Relaxed structures from a DFT study of tBuCOOH adsorbed on bare TiN(100)

They can include metastable forms and reference structures, such as a clean host or a free molecule. Learned potentials proposed many of the starting structures, and made any amorphous part.

A slab (C5H10N52O2Ti52), relaxed in r2SCAN+rVV10 with the first 52 atoms held:
121
Lattice="10.77 0 0 0 10.77 0 0 0 27" pbc="T T F"
N 0 0 5
Ti 2.071 0.414 5
N 4.142 0.828 5
Ti 6.213 1.243 5
N 8.285 1.657 5
Ti 10.356 2.071 5
N 1.657 2.485 5
Ti 3.728 2.9 5
N 5.799 3.314 5
Ti 7.87 3.728 5
N 9.941 4.142 5
Ti 1.243 4.557 5
N 3.314 4.971 5
Ti 5.385 5.385 5
N 7.456 5.799 5
Ti 9.527 6.213 5
N 0.828 6.628 5
Ti 2.9 7.042 5
N 4.971 7.456 5
Ti 7.042 7.87 5
N 9.113 8.285 5
Ti 0.414 8.699 5
N 2.485 9.113 5
Ti 4.557 9.527 5
N 6.628 9.941 5
Ti 8.699 10.356 5
Ti 0 0 7.112
N 2.071 0.414 7.112
Ti 4.142 0.828 7.112
N 6.213 1.243 7.112
Ti 8.285 1.657 7.112
N 10.356 2.071 7.112
Ti 1.657 2.485 7.112
N 3.728 2.9 7.112
Ti 5.799 3.314 7.112
N 7.87 3.728 7.112
Ti 9.941 4.142 7.112
N 1.243 4.557 7.112
Ti 3.314 4.971 7.112
N 5.385 5.385 7.112
Ti 7.456 5.799 7.112
N 9.527 6.213 7.112
Ti 0.828 6.628 7.112
N 2.9 7.042 7.112
Ti 4.971 7.456 7.112
N 7.042 7.87 7.112
Ti 9.113 8.285 7.112
N 0.414 8.699 7.112
Ti 2.485 9.113 7.112
N 4.557 9.527 7.112
Ti 6.628 9.941 7.112
N 8.699 10.356 7.112
Ti 2.053 0.404 9.232
N 4.138 0.828 9.233
Ti 6.213 1.253 9.211
N 8.285 1.655 9.232
Ti 10.356 2.051 9.222
N 1.657 2.483 9.238
Ti 3.736 2.898 9.214
N 5.8 3.314 9.232
Ti 7.864 3.733 9.211
N 9.941 4.141 9.234
Ti 1.245 4.556 9.221
N 3.316 4.969 9.233
Ti 5.389 5.378 9.215
N 7.459 5.802 9.237
Ti 9.525 6.238 9.232
N 0.828 6.628 9.235
Ti 2.895 7.04 9.223
N 4.977 7.456 9.232
Ti 7.06 7.871 9.223
Ti 0.405 8.706 9.215
N 2.483 9.11 9.234
Ti 4.551 9.53 9.219
N 6.629 9.943 9.233
Ti 8.72 10.344 9.221
N 9.115 8.288 9.267
N 0.002 10.768 9.268
Ti 4.142 0.841 11.224
Ti 8.265 1.663 11.215
Ti 1.664 2.501 11.231
Ti 5.801 3.315 11.226
Ti 9.934 4.119 11.221
Ti 3.33 4.97 11.224
Ti 7.465 5.787 11.23
Ti 0.843 6.518 11.213
Ti 4.996 7.448 11.222
Ti 2.595 9.121 11.213
Ti 6.6 9.956 11.218
Ti 10.749 0.102 11.348
Ti 9.007 8.284 11.349
N 8.667 10.379 11.296
N 2.081 0.411 11.379
N 6.211 1.254 11.376
N 10.346 2.082 11.387
N 3.736 2.899 11.378
N 7.863 3.732 11.377
N 1.252 4.541 11.393
N 5.387 5.378 11.378
N 9.533 6.206 11.379
N 2.907 7.034 11.381
N 7.031 7.868 11.387
N 0.467 8.665 11.421
N 4.568 9.533 11.395
H 0.387 8.71 12.439
O 9.224 8.659 13.43
O 10.457 10.533 13.435
C 9.637 9.731 13.968
H 7.727 0.793 14.335
H 7.028 9.935 14.469
C 7.644 10.682 14.978
C 9.031 10.107 15.318
H 9.976 1.291 15.412
H 8.266 8.111 15.696
H 7.131 0.212 15.896
C 9.872 0.396 16.025
H 0.104 0.02 16.24
C 8.87 8.866 16.196
H 9.841 8.425 16.431
H 9.399 0.671 16.971
H 8.387 9.139 17.136

A slab (C5H10N52O2Ti52), relaxed in r2SCAN+rVV10 with the first 52 atoms held:
121
Lattice="10.77 0 0 0 10.77 0 0 0 27" pbc="T T F"
N 0 0 5
Ti 2.071 0.414 5
N 4.142 0.828 5
Ti 6.213 1.243 5
N 8.285 1.657 5
Ti 10.356 2.071 5
N 1.657 2.485 5
Ti 3.728 2.9 5
N 5.799 3.314 5
Ti 7.87 3.728 5
N 9.941 4.142 5
Ti 1.243 4.557 5
N 3.314 4.971 5
Ti 5.385 5.385 5
N 7.456 5.799 5
Ti 9.527 6.213 5
N 0.828 6.628 5
Ti 2.9 7.042 5
N 4.971 7.456 5
Ti 7.042 7.87 5
N 9.113 8.285 5
Ti 0.414 8.699 5
N 2.485 9.113 5
Ti 4.557 9.527 5
N 6.628 9.941 5
Ti 8.699 10.356 5
Ti 0 0 7.112
N 2.071 0.414 7.112
Ti 4.142 0.828 7.112
N 6.213 1.243 7.112
Ti 8.285 1.657 7.112
N 10.356 2.071 7.112
Ti 1.657 2.485 7.112
N 3.728 2.9 7.112
Ti 5.799 3.314 7.112
N 7.87 3.728 7.112
Ti 9.941 4.142 7.112
N 1.243 4.557 7.112
Ti 3.314 4.971 7.112
N 5.385 5.385 7.112
Ti 7.456 5.799 7.112
N 9.527 6.213 7.112
Ti 0.828 6.628 7.112
N 2.9 7.042 7.112
Ti 4.971 7.456 7.112
N 7.042 7.87 7.112
Ti 9.113 8.285 7.112
N 0.414 8.699 7.112
Ti 2.485 9.113 7.112
N 4.557 9.527 7.112
Ti 6.628 9.941 7.112
N 8.699 10.356 7.112
Ti 2.053 0.404 9.232
N 4.138 0.828 9.233
Ti 6.213 1.253 9.211
N 8.285 1.655 9.231
Ti 10.356 2.051 9.222
N 1.657 2.484 9.238
Ti 3.736 2.898 9.214
N 5.8 3.314 9.232
Ti 7.864 3.733 9.211
N 9.941 4.141 9.234
Ti 1.245 4.556 9.221
N 3.316 4.969 9.233
Ti 5.389 5.378 9.215
N 7.459 5.802 9.237
Ti 9.525 6.238 9.232
N 0.827 6.628 9.235
Ti 2.895 7.041 9.223
N 4.977 7.456 9.232
Ti 7.06 7.871 9.223
Ti 0.405 8.706 9.215
N 2.483 9.11 9.234
Ti 4.551 9.53 9.219
N 6.629 9.943 9.233
Ti 8.72 10.344 9.221
N 9.115 8.288 9.266
N 0.001 10.768 9.268
Ti 4.142 0.841 11.224
Ti 8.265 1.664 11.215
Ti 1.664 2.501 11.231
Ti 5.801 3.315 11.226
Ti 9.934 4.119 11.221
Ti 3.33 4.97 11.224
Ti 7.465 5.787 11.23
Ti 0.843 6.519 11.213
Ti 4.995 7.448 11.221
Ti 2.594 9.121 11.214
Ti 6.599 9.956 11.219
Ti 10.749 0.102 11.348
Ti 9.007 8.284 11.348
N 8.666 10.379 11.294
N 2.081 0.412 11.38
N 6.21 1.254 11.376
N 10.346 2.083 11.386
N 3.736 2.899 11.378
N 7.863 3.732 11.377
N 1.251 4.541 11.393
N 5.387 5.378 11.378
N 9.533 6.206 11.379
N 2.907 7.034 11.381
N 7.03 7.868 11.386
N 0.468 8.665 11.421
N 4.568 9.533 11.395
H 0.382 8.71 12.439
O 9.222 8.658 13.428
O 10.447 10.537 13.436
C 9.62 9.737 13.962
H 7.605 0.705 14.284
H 7 9.813 14.46
C 7.573 10.606 14.949
H 9.822 1.353 15.347
C 8.99 10.117 15.3
H 8.338 8.091 15.723
H 7.046 0.129 15.86
C 9.771 0.467 15.98
H 0.024 0.155 16.198
C 8.898 8.889 16.207
H 9.892 8.51 16.454
H 9.287 0.736 16.922
H 8.397 9.157 17.141

A slab (C5H10N52O2Ti52), relaxed in r2SCAN+rVV10 with the first 52 atoms held:
121
Lattice="10.77 0 0 0 10.77 0 0 0 27" pbc="T T F"
N 0 0 5
Ti 2.071 0.414 5
N 4.142 0.828 5
Ti 6.213 1.243 5
N 8.285 1.657 5
Ti 10.356 2.071 5
N 1.657 2.485 5
Ti 3.728 2.9 5
N 5.799 3.314 5
Ti 7.87 3.728 5
N 9.941 4.142 5
Ti 1.243 4.557 5
N 3.314 4.971 5
Ti 5.385 5.385 5
N 7.456 5.799 5
Ti 9.527 6.213 5
N 0.828 6.628 5
Ti 2.9 7.042 5
N 4.971 7.456 5
Ti 7.042 7.87 5
N 9.113 8.285 5
Ti 0.414 8.699 5
N 2.485 9.113 5
Ti 4.557 9.527 5
N 6.628 9.941 5
Ti 8.699 10.356 5
Ti 0 0 7.112
N 2.071 0.414 7.112
Ti 4.142 0.828 7.112
N 6.213 1.243 7.112
Ti 8.285 1.657 7.112
N 10.356 2.071 7.112
Ti 1.657 2.485 7.112
N 3.728 2.9 7.112
Ti 5.799 3.314 7.112
N 7.87 3.728 7.112
Ti 9.941 4.142 7.112
N 1.243 4.557 7.112
Ti 3.314 4.971 7.112
N 5.385 5.385 7.112
Ti 7.456 5.799 7.112
N 9.527 6.213 7.112
Ti 0.828 6.628 7.112
N 2.9 7.042 7.112
Ti 4.971 7.456 7.112
N 7.042 7.87 7.112
Ti 9.113 8.285 7.112
N 0.414 8.699 7.112
Ti 2.485 9.113 7.112
N 4.557 9.527 7.112
Ti 6.628 9.941 7.112
N 8.699 10.356 7.112
N 0.003 0.002 9.238
Ti 2.069 0.438 9.234
N 4.141 0.828 9.235
Ti 6.209 1.241 9.223
N 8.291 1.656 9.232
Ti 10.374 2.071 9.223
Ti 3.718 2.906 9.215
N 5.796 3.31 9.234
Ti 7.864 3.73 9.218
N 9.943 4.144 9.232
Ti 1.264 4.545 9.221
Ti 5.367 5.375 9.231
N 7.452 5.798 9.233
Ti 9.528 6.224 9.212
N 0.829 6.626 9.232
Ti 2.899 7.023 9.222
N 4.971 7.455 9.238
Ti 7.05 7.869 9.214
N 9.114 8.285 9.232
Ti 0.408 8.703 9.212
N 2.485 9.112 9.234
Ti 4.558 9.527 9.221
N 6.629 9.94 9.233
Ti 8.703 10.348 9.215
N 1.659 2.489 9.267
N 3.315 4.969 9.267
Ti 4.156 0.72 11.214
Ti 8.309 1.648 11.221
Ti 5.908 3.321 11.213
Ti 9.913 4.154 11.215
Ti 7.455 5.811 11.223
Ti 0.808 6.633 11.219
Ti 4.979 7.472 11.231
Ti 9.114 8.285 11.227
Ti 2.478 9.09 11.221
Ti 6.644 9.941 11.224
Ti 0.009 10.758 11.231
Ti 1.551 2.484 11.348
N 1.211 4.58 11.293
Ti 3.296 5.075 11.347
N 2.076 0.407 11.382
N 6.221 1.234 11.381
N 10.344 2.068 11.385
N 3.779 2.862 11.42
N 7.881 3.733 11.394
N 5.395 5.382 11.378
N 9.524 6.223 11.376
N 2.89 7.054 11.387
N 7.05 7.87 11.378
N 0.406 8.702 11.377
N 4.566 9.512 11.394
N 8.7 10.349 11.378
H 3.701 2.934 12.438
O 1.74 2.892 13.439
O 3.027 4.729 13.425
C 2.155 3.972 13.95
H 10.681 5.441 14.166
H 1.337 6.467 14.445
C 0.699 5.694 14.883
H 10.602 3.105 15.182
C 1.532 4.454 15.259
H 3.287 5.613 15.797
H 0.22 6.103 15.776
C 0.63 3.387 15.87
H 1.196 2.485 16.108
C 2.637 4.858 16.238
H 3.248 3.996 16.514
H 0.181 3.766 16.79
H 2.193 5.263 17.15

A slab (C5H10N52O2Ti52), relaxed in r2SCAN+rVV10 with the first 52 atoms held:
121
Lattice="10.77 0 0 0 10.77 0 0 0 27" pbc="T T F"
N 0 0 5
Ti 2.071 0.414 5
N 4.142 0.828 5
Ti 6.213 1.243 5
N 8.285 1.657 5
Ti 10.356 2.071 5
N 1.657 2.485 5
Ti 3.728 2.9 5
N 5.799 3.314 5
Ti 7.87 3.728 5
N 9.941 4.142 5
Ti 1.243 4.557 5
N 3.314 4.971 5
Ti 5.385 5.385 5
N 7.456 5.799 5
Ti 9.527 6.213 5
N 0.828 6.628 5
Ti 2.9 7.042 5
N 4.971 7.456 5
Ti 7.042 7.87 5
N 9.113 8.285 5
Ti 0.414 8.699 5
N 2.485 9.113 5
Ti 4.557 9.527 5
N 6.628 9.941 5
Ti 8.699 10.356 5
Ti 0 0 7.112
N 2.071 0.414 7.112
Ti 4.142 0.828 7.112
N 6.213 1.243 7.112
Ti 8.285 1.657 7.112
N 10.356 2.071 7.112
Ti 1.657 2.485 7.112
N 3.728 2.9 7.112
Ti 5.799 3.314 7.112
N 7.87 3.728 7.112
Ti 9.941 4.142 7.112
N 1.243 4.557 7.112
Ti 3.314 4.971 7.112
N 5.385 5.385 7.112
Ti 7.456 5.799 7.112
N 9.527 6.213 7.112
Ti 0.828 6.628 7.112
N 2.9 7.042 7.112
Ti 4.971 7.456 7.112
N 7.042 7.87 7.112
Ti 9.113 8.285 7.112
N 0.414 8.699 7.112
Ti 2.485 9.113 7.112
N 4.557 9.527 7.112
Ti 6.628 9.941 7.112
N 8.699 10.356 7.112
Ti 2.067 0.421 9.214
N 4.14 0.83 9.233
Ti 6.211 1.243 9.221
N 8.285 1.658 9.234
Ti 10.362 2.067 9.21
N 1.656 2.485 9.232
Ti 3.72 2.901 9.214
N 5.799 3.316 9.238
Ti 7.87 3.747 9.222
N 9.941 4.144 9.231
Ti 1.243 4.547 9.212
N 3.318 4.972 9.234
Ti 5.403 5.395 9.233
Ti 9.506 6.226 9.222
N 0.828 6.626 9.233
Ti 2.905 7.039 9.22
N 4.974 7.459 9.235
Ti 7.052 7.863 9.216
Ti 0.397 8.698 9.222
N 2.479 9.113 9.232
Ti 4.561 9.528 9.223
N 6.629 9.941 9.235
Ti 8.701 10.332 9.232
N 10.767 10.768 9.237
N 7.455 5.801 9.268
N 9.112 8.282 9.266
Ti 10.762 0.013 11.229
Ti 4.126 0.829 11.224
Ti 8.292 1.679 11.221
Ti 1.655 2.485 11.226
Ti 5.792 3.297 11.231
Ti 9.96 4.135 11.214
Ti 3.315 4.958 11.224
Ti 0.857 6.614 11.221
Ti 4.863 7.448 11.215
Ti 2.461 9.122 11.221
Ti 6.612 10.049 11.214
Ti 7.475 5.696 11.347
N 9.559 6.192 11.293
Ti 9.22 8.29 11.346
N 2.069 0.421 11.378
N 6.204 1.257 11.393
N 10.363 2.067 11.377
N 3.72 2.9 11.378
N 7.88 3.716 11.385
N 1.245 4.545 11.376
N 5.375 5.387 11.382
N 2.889 7.037 11.396
N 6.987 7.903 11.421
N 0.426 8.703 11.385
N 4.548 9.536 11.381
N 8.693 10.363 11.379
H 7.093 7.858 12.438
O 7.804 6.021 13.439
O 8.997 7.919 13.426
C 8.66 6.806 13.936
H 0.276 5.528 14.072
H 0.481 7.251 14.466
C 0.111 6.293 14.84
H 9.027 4.266 14.978
C 9.392 6.394 15.213
C 8.89 5.049 15.726
H 0.696 6.012 15.718
H 9.545 8.448 15.899
H 7.827 5.091 15.967
C 9.201 7.484 16.272
H 9.441 4.768 16.627
H 8.149 7.576 16.552
H 9.769 7.231 17.17

A slab (C5H10N52O2Ti52), relaxed in r2SCAN+rVV10 with the first 52 atoms held:
121
Lattice="10.77 0 0 0 10.77 0 0 0 27" pbc="T T F"
N 0 0 5
Ti 2.071 0.414 5
N 4.142 0.828 5
Ti 6.213 1.243 5
N 8.285 1.657 5
Ti 10.356 2.071 5
N 1.657 2.485 5
Ti 3.728 2.9 5
N 5.799 3.314 5
Ti 7.87 3.728 5
N 9.941 4.142 5
Ti 1.243 4.557 5
N 3.314 4.971 5
Ti 5.385 5.385 5
N 7.456 5.799 5
Ti 9.527 6.213 5
N 0.828 6.628 5
Ti 2.9 7.042 5
N 4.971 7.456 5
Ti 7.042 7.87 5
N 9.113 8.285 5
Ti 0.414 8.699 5
N 2.485 9.113 5
Ti 4.557 9.527 5
N 6.628 9.941 5
Ti 8.699 10.356 5
Ti 0 0 7.112
N 2.071 0.414 7.112
Ti 4.142 0.828 7.112
N 6.213 1.243 7.112
Ti 8.285 1.657 7.112
N 10.356 2.071 7.112
Ti 1.657 2.485 7.112
N 3.728 2.9 7.112
Ti 5.799 3.314 7.112
N 7.87 3.728 7.112
Ti 9.941 4.142 7.112
N 1.243 4.557 7.112
Ti 3.314 4.971 7.112
N 5.385 5.385 7.112
Ti 7.456 5.799 7.112
N 9.527 6.213 7.112
Ti 0.828 6.628 7.112
N 2.9 7.042 7.112
Ti 4.971 7.456 7.112
N 7.042 7.87 7.112
Ti 9.113 8.285 7.112
N 0.414 8.699 7.112
Ti 2.485 9.113 7.112
N 4.557 9.527 7.112
Ti 6.628 9.941 7.112
N 8.699 10.356 7.112
Ti 2.072 0.41 9.223
N 4.144 0.83 9.233
Ti 6.215 1.25 9.214
N 8.285 1.653 9.233
Ti 10.353 2.066 9.219
N 1.657 2.492 9.232
Ti 3.735 2.904 9.215
N 5.798 3.315 9.232
Ti 7.86 3.728 9.212
N 9.94 4.143 9.233
Ti 1.242 4.575 9.223
N 3.311 4.974 9.237
Ti 5.38 5.379 9.211
N 7.458 5.8 9.232
Ti 9.539 6.235 9.221
Ti 2.875 7.04 9.232
N 4.972 7.456 9.234
Ti 7.062 7.871 9.222
Ti 0.407 8.69 9.215
N 2.486 9.112 9.235
Ti 4.557 9.529 9.221
N 6.63 9.942 9.238
Ti 8.709 10.338 9.232
N 0.003 10.768 9.234
N 0.825 6.63 9.267
N 9.115 8.286 9.267
Ti 10.762 0.109 11.213
Ti 4.143 0.845 11.224
Ti 8.272 1.657 11.224
Ti 1.665 2.51 11.221
Ti 5.798 3.315 11.226
Ti 9.928 4.114 11.219
Ti 3.326 4.98 11.23
Ti 7.449 5.78 11.215
Ti 4.994 7.449 11.221
Ti 2.594 9.128 11.213
Ti 6.612 9.949 11.231
N 9.504 6.182 11.295
Ti 0.829 6.522 11.349
Ti 9.011 8.264 11.348
N 2.079 0.422 11.381
N 6.214 1.251 11.378
N 10.35 2.083 11.395
N 3.734 2.902 11.378
N 7.859 3.725 11.376
N 1.245 4.545 11.387
N 5.381 5.378 11.377
N 2.907 7.048 11.379
N 7.03 7.861 11.387
N 0.448 8.753 11.42
N 4.572 9.536 11.393
N 8.701 10.366 11.38
H 0.404 8.668 12.439
O 0.455 6.742 13.429
O 9.345 7.966 13.435
C 10.149 7.145 13.965
H 8.482 5.078 14.309
H 10.16 4.534 14.522
C 9.341 5.089 14.987
C 9.778 6.529 15.313
H 7.747 7.299 15.329
H 1.057 5.967 15.759
H 9.051 4.573 15.905
C 8.629 7.286 15.97
C 0.232 6.499 16.23
H 8.907 8.321 16.172
H 0.567 7.511 16.467
H 8.367 6.809 16.917
H 10.748 5.999 17.167

A slab (C5H10N52O2Ti52), relaxed in r2SCAN+rVV10 with the first 52 atoms held:
121
Lattice="10.77 0 0 0 10.77 0 0 0 27" pbc="T T F"
N 0 0 5
Ti 2.071 0.414 5
N 4.142 0.828 5
Ti 6.213 1.243 5
N 8.285 1.657 5
Ti 10.356 2.071 5
N 1.657 2.485 5
Ti 3.728 2.9 5
N 5.799 3.314 5
Ti 7.87 3.728 5
N 9.941 4.142 5
Ti 1.243 4.557 5
N 3.314 4.971 5
Ti 5.385 5.385 5
N 7.456 5.799 5
Ti 9.527 6.213 5
N 0.828 6.628 5
Ti 2.9 7.042 5
N 4.971 7.456 5
Ti 7.042 7.87 5
N 9.113 8.285 5
Ti 0.414 8.699 5
N 2.485 9.113 5
Ti 4.557 9.527 5
N 6.628 9.941 5
Ti 8.699 10.356 5
Ti 0 0 7.112
N 2.071 0.414 7.112
Ti 4.142 0.828 7.112
N 6.213 1.243 7.112
Ti 8.285 1.657 7.112
N 10.356 2.071 7.112
Ti 1.657 2.485 7.112
N 3.728 2.9 7.112
Ti 5.799 3.314 7.112
N 7.87 3.728 7.112
Ti 9.941 4.142 7.112
N 1.243 4.557 7.112
Ti 3.314 4.971 7.112
N 5.385 5.385 7.112
Ti 7.456 5.799 7.112
N 9.527 6.213 7.112
Ti 0.828 6.628 7.112
N 2.9 7.042 7.112
Ti 4.971 7.456 7.112
N 7.042 7.87 7.112
Ti 9.113 8.285 7.112
N 0.414 8.699 7.112
Ti 2.485 9.113 7.112
N 4.557 9.527 7.112
Ti 6.628 9.941 7.112
N 8.699 10.356 7.112
Ti 2.054 0.413 9.222
N 4.136 0.829 9.232
Ti 6.218 1.244 9.223
N 8.286 1.657 9.235
Ti 10.358 2.047 9.232
N 1.654 2.483 9.237
Ti 3.724 2.907 9.214
N 5.797 3.315 9.233
Ti 7.868 3.729 9.221
N 9.942 4.144 9.234
Ti 1.249 4.552 9.21
N 3.313 4.97 9.232
Ti 5.377 5.387 9.215
N 7.456 5.801 9.238
Ti 9.527 6.233 9.222
N 0.828 6.63 9.231
Ti 2.9 7.032 9.212
N 4.975 7.457 9.234
Ti 7.06 7.88 9.233
Ti 0.393 8.711 9.221
N 2.485 9.111 9.233
Ti 4.562 9.525 9.219
N 6.63 9.945 9.235
Ti 8.708 10.349 9.215
N 9.112 8.287 9.268
N 10.769 10.767 9.266
Ti 4.118 0.837 11.221
Ti 8.27 1.765 11.214
Ti 1.649 2.498 11.229
Ti 5.783 3.315 11.224
Ti 9.948 4.164 11.221
Ti 3.312 4.97 11.226
Ti 7.449 5.783 11.231
Ti 0.847 6.62 11.214
Ti 4.972 7.444 11.224
Ti 2.514 9.099 11.22
Ti 6.52 9.934 11.214
Ti 0.106 0.004 11.346
Ti 9.133 8.181 11.348
N 0.446 8.677 11.293
N 2.083 0.418 11.386
N 6.205 1.251 11.381
N 10.35 2.079 11.379
N 3.726 2.906 11.378
N 7.861 3.743 11.393
N 1.25 4.553 11.377
N 5.377 5.385 11.378
N 9.537 6.201 11.385
N 2.902 7.03 11.376
N 7.032 7.872 11.381
N 4.545 9.522 11.396
N 8.644 10.388 11.421
H 8.745 10.343 12.438
O 9.455 8.51 13.438
O 10.655 10.404 13.425
C 10.302 9.3 13.943
H 1.842 7.914 14.122
H 2.137 9.634 14.463
C 1.719 8.709 14.866
H 10.536 6.785 15.079
C 0.238 8.899 15.238
C 10.438 7.601 15.798
H 2.29 8.425 15.753
H 0.501 0.195 15.852
H 9.379 7.705 16.035
C 0.107 10.034 16.258
H 9.833 10.192 16.535
H 0.202 7.327 16.71
H 0.663 9.782 17.164

A slab (C5H10N52O2Ti52), relaxed in r2SCAN+rVV10 with the first 52 atoms held:
121
Lattice="10.77 0 0 0 10.77 0 0 0 27" pbc="T T F"
N 0 0 5
Ti 2.071 0.414 5
N 4.142 0.828 5
Ti 6.213 1.243 5
N 8.285 1.657 5
Ti 10.356 2.071 5
N 1.657 2.485 5
Ti 3.728 2.9 5
N 5.799 3.314 5
Ti 7.87 3.728 5
N 9.941 4.142 5
Ti 1.243 4.557 5
N 3.314 4.971 5
Ti 5.385 5.385 5
N 7.456 5.799 5
Ti 9.527 6.213 5
N 0.828 6.628 5
Ti 2.9 7.042 5
N 4.971 7.456 5
Ti 7.042 7.87 5
N 9.113 8.285 5
Ti 0.414 8.699 5
N 2.485 9.113 5
Ti 4.557 9.527 5
N 6.628 9.941 5
Ti 8.699 10.356 5
Ti 0 0 7.112
N 2.071 0.414 7.112
Ti 4.142 0.828 7.112
N 6.213 1.243 7.112
Ti 8.285 1.657 7.112
N 10.356 2.071 7.112
Ti 1.657 2.485 7.112
N 3.728 2.9 7.112
Ti 5.799 3.314 7.112
N 7.87 3.728 7.112
Ti 9.941 4.142 7.112
N 1.243 4.557 7.112
Ti 3.314 4.971 7.112
N 5.385 5.385 7.112
Ti 7.456 5.799 7.112
N 9.527 6.213 7.112
Ti 0.828 6.628 7.112
N 2.9 7.042 7.112
Ti 4.971 7.456 7.112
N 7.042 7.87 7.112
Ti 9.113 8.285 7.112
N 0.414 8.699 7.112
Ti 2.485 9.113 7.112
N 4.557 9.527 7.112
Ti 6.628 9.941 7.112
N 8.699 10.356 7.112
Ti 2.067 0.421 9.215
N 4.14 0.83 9.233
Ti 6.211 1.243 9.221
N 8.285 1.658 9.234
Ti 10.362 2.067 9.21
N 1.656 2.485 9.232
Ti 3.72 2.901 9.214
N 5.799 3.316 9.238
Ti 7.87 3.747 9.222
N 9.941 4.144 9.231
Ti 1.243 4.547 9.212
N 3.318 4.972 9.234
Ti 5.403 5.395 9.233
Ti 9.506 6.226 9.221
N 0.828 6.626 9.233
Ti 2.905 7.039 9.219
N 4.973 7.459 9.235
Ti 7.052 7.863 9.215
Ti 0.397 8.698 9.223
N 2.479 9.113 9.232
Ti 4.561 9.529 9.223
N 6.629 9.941 9.235
Ti 8.701 10.332 9.232
N 10.767 10.768 9.237
N 7.455 5.801 9.267
N 9.111 8.282 9.266
Ti 10.761 0.013 11.23
Ti 4.126 0.829 11.224
Ti 8.292 1.679 11.221
Ti 1.655 2.485 11.226
Ti 5.792 3.298 11.231
Ti 9.96 4.135 11.214
Ti 3.315 4.958 11.224
Ti 0.857 6.614 11.22
Ti 4.862 7.448 11.214
Ti 2.461 9.122 11.221
Ti 6.613 10.05 11.214
Ti 7.476 5.696 11.347
N 9.559 6.191 11.293
Ti 9.219 8.288 11.347
N 2.069 0.421 11.378
N 6.204 1.258 11.393
N 10.363 2.067 11.377
N 3.72 2.9 11.378
N 7.88 3.716 11.385
N 1.245 4.545 11.376
N 5.375 5.387 11.381
N 2.888 7.037 11.395
N 6.987 7.903 11.421
N 0.426 8.702 11.386
N 4.548 9.535 11.381
N 8.693 10.363 11.379
H 7.086 7.859 12.438
O 7.793 6.025 13.437
O 8.997 7.917 13.426
C 8.637 6.817 13.947
H 0.156 5.407 14.157
H 0.471 7.125 14.484
C 0.037 6.209 14.893
H 8.83 4.312 15.112
C 9.326 6.422 15.251
C 8.737 5.137 15.821
H 0.599 5.926 15.787
H 9.611 8.491 15.846
H 7.677 5.257 16.048
C 9.203 7.569 16.259
H 8.158 7.743 16.525
H 9.26 4.866 16.74
H 9.748 7.319 17.172

A slab (C5H10N52O2Ti52), relaxed in r2SCAN+rVV10 with the first 52 atoms held:
121
Lattice="10.77 0 0 0 10.77 0 0 0 27" pbc="T T F"
N 0 0 5
Ti 2.071 0.414 5
N 4.142 0.828 5
Ti 6.213 1.243 5
N 8.285 1.657 5
Ti 10.356 2.071 5
N 1.657 2.485 5
Ti 3.728 2.9 5
N 5.799 3.314 5
Ti 7.87 3.728 5
N 9.941 4.142 5
Ti 1.243 4.557 5
N 3.314 4.971 5
Ti 5.385 5.385 5
N 7.456 5.799 5
Ti 9.527 6.213 5
N 0.828 6.628 5
Ti 2.9 7.042 5
N 4.971 7.456 5
Ti 7.042 7.87 5
N 9.113 8.285 5
Ti 0.414 8.699 5
N 2.485 9.113 5
Ti 4.557 9.527 5
N 6.628 9.941 5
Ti 8.699 10.356 5
Ti 0 0 7.112
N 2.071 0.414 7.112
Ti 4.142 0.828 7.112
N 6.213 1.243 7.112
Ti 8.285 1.657 7.112
N 10.356 2.071 7.112
Ti 1.657 2.485 7.112
N 3.728 2.9 7.112
Ti 5.799 3.314 7.112
N 7.87 3.728 7.112
Ti 9.941 4.142 7.112
N 1.243 4.557 7.112
Ti 3.314 4.971 7.112
N 5.385 5.385 7.112
Ti 7.456 5.799 7.112
N 9.527 6.213 7.112
Ti 0.828 6.628 7.112
N 2.9 7.042 7.112
Ti 4.971 7.456 7.112
N 7.042 7.87 7.112
Ti 9.113 8.285 7.112
N 0.414 8.699 7.112
Ti 2.485 9.113 7.112
N 4.557 9.527 7.112
Ti 6.628 9.941 7.112
N 8.699 10.356 7.112
N 0 -0.001 9.235
Ti 2.072 0.416 9.221
N 4.144 0.828 9.238
Ti 6.223 1.224 9.232
N 8.288 1.654 9.234
Ti 10.357 2.067 9.223
N 1.658 2.487 9.233
Ti 3.73 2.907 9.214
N 5.8 3.31 9.233
Ti 7.868 3.722 9.219
N 9.942 4.149 9.232
Ti 1.25 4.561 9.214
N 3.313 4.972 9.232
Ti 5.375 5.385 9.211
N 7.454 5.8 9.233
Ti 9.527 6.231 9.223
N 0.826 6.631 9.237
Ti 2.895 7.036 9.211
N 4.973 7.456 9.232
Ti 7.054 7.892 9.221
Ti 0.39 8.697 9.232
N 2.487 9.113 9.234
Ti 4.576 9.528 9.222
Ti 8.692 10.347 9.215
N 9.11 8.286 9.266
N 6.63 9.943 9.268
Ti 0.109 0.014 11.213
Ti 4.127 0.836 11.231
Ti 8.276 1.766 11.213
Ti 1.658 2.502 11.224
Ti 5.786 3.313 11.224
Ti 9.95 4.167 11.221
Ti 3.313 4.972 11.226
Ti 7.442 5.771 11.218
Ti 0.84 6.637 11.23
Ti 4.965 7.436 11.215
Ti 2.509 9.106 11.221
N 7.019 7.838 11.295
Ti 9.113 8.179 11.348
Ti 6.525 9.92 11.349
N 2.087 0.423 11.393
N 6.216 1.252 11.379
N 10.364 2.079 11.381
N 3.728 2.908 11.378
N 7.865 3.739 11.395
N 1.249 4.558 11.378
N 5.374 5.382 11.375
N 9.53 6.202 11.386
N 2.896 7.034 11.377
N 0.422 8.705 11.379
N 4.545 9.517 11.387
N 8.733 10.409 11.421
H 8.686 10.328 12.439
O 8.737 8.392 13.43
O 6.865 9.628 13.435
C 7.666 8.805 13.967
H 5.73 7.006 14.335
H 7.314 6.205 14.423
C 6.616 6.856 14.959
C 7.282 8.198 15.314
H 5.39 9.254 15.464
H 9.233 7.303 15.64
H 6.304 6.343 15.872
C 6.288 9.087 16.057
C 8.526 7.943 16.165
H 6.727 10.061 16.281
H 9.031 8.88 16.408
H 6.005 8.614 17
H 8.239 7.46 17.102
